Relaxed structures from a DFT study of perovskite SrTiO3 with 1 Mg for Ti and 1 O vacancy in 4 formula units; lowest arrangement found, stress-free

They can include metastable forms, forms that only their symmetry keeps from distorting, and reference structures, such as a clean host or a free molecule. Many lattices were held, and may come from another functional. Learned potentials proposed many of the starting structures, and made any amorphous part.

A crystal, started in the perovskite structure (MgSr4Ti3O11), relaxed in PBEsol with the lattice free:
{"group": "Pm", "cell": {"a": 5.519, "b": 7.826, "c": 5.554, "beta": 90.76}, "sites": [["Mg", "1b", 0.0175, 0.5, 0.4718], ["O", "1a", 0.2218, 0, 0.2549], ["O", "1a", 0.2442, 0, 0.7492], ["O", "1a", 0.7198, 0, 0.2727], ["O", "1a", 0.7447, 0, 0.7753], ["O", "1b", 0.2925, 0.5, 0.7467], ["O", "1b", 0.3038, 0.5, 0.277], ["O", "1b", 0.8104, 0.5, 0.1369], ["O", "2c", 0.4991, 0.2474, 0.0001], ["O", "2c", 0.9549, 0.2513, 0.5267], ["Sr", "2c", 0.474, 0.236, 0.5098], ["Sr", "2c", 0.9975, 0.2376, 0.999], ["Ti", "1a", 0.4953, 0, 0.0025], ["Ti", "1a", 0.9766, 0, 0.5059], ["Ti", "1b", 0.4891, 0.5, 0.0222]]}

A crystal, started in the perovskite structure (MgSr4Ti3O11), relaxed in r2SCAN+rVV10 with the lattice free:
{"group": "Pm", "cell": {"a": 5.532, "b": 7.828, "c": 5.553, "beta": 90.56}, "sites": [["Mg", "1b", 0.0175, 0.5, 0.4747], ["O", "1a", 0.2316, 0, 0.2575], ["O", "1a", 0.241, 0, 0.7528], ["O", "1a", 0.7323, 0, 0.2626], ["O", "1a", 0.7391, 0, 0.7663], ["O", "1b", 0.2878, 0.5, 0.2626], ["O", "1b", 0.3009, 0.5, 0.7367], ["O", "1b", 0.7998, 0.5, 0.152], ["O", "2c", 0.5007, 0.2474, 0.9976], ["O", "2c", 0.9588, 0.2518, 0.5281], ["Sr", "2c", 0.4757, 0.2374, 0.5088], ["Sr", "2c", 0.9954, 0.2378, 0.0072], ["Ti", "1a", 0.4928, 0, 0.0055], ["Ti", "1a", 0.9763, 0, 0.5127], ["Ti", "1b", 0.4867, 0.5, 0.0194]]}

A crystal, started in the perovskite structure (MgSr4Ti3O11), relaxed in LDA with the lattice free:
{"group": "Pm", "cell": {"a": 5.458, "b": 7.754, "c": 5.491, "beta": 90.56}, "sites": [["Mg", "1b", 0.0154, 0.5, 0.4728], ["O", "1a", 0.2227, 0, 0.25], ["O", "1a", 0.2475, 0, 0.7452], ["O", "1a", 0.7179, 0, 0.2734], ["O", "1a", 0.7489, 0, 0.7763], ["O", "1b", 0.2797, 0.5, 0.7532], ["O", "1b", 0.3062, 0.5, 0.2822], ["O", "1b", 0.8104, 0.5, 0.1425], ["O", "2c", 0.502, 0.2484, 0.9956], ["O", "2c", 0.9551, 0.2511, 0.5245], ["Sr", "2c", 0.4739, 0.2364, 0.5101], ["Sr", "2c", 0.9982, 0.2389, 0.9983], ["Ti", "1a", 0.4946, 0, 0.0037], ["Ti", "1a", 0.9763, 0, 0.5068], ["Ti", "1b", 0.4888, 0.5, 0.023]]}
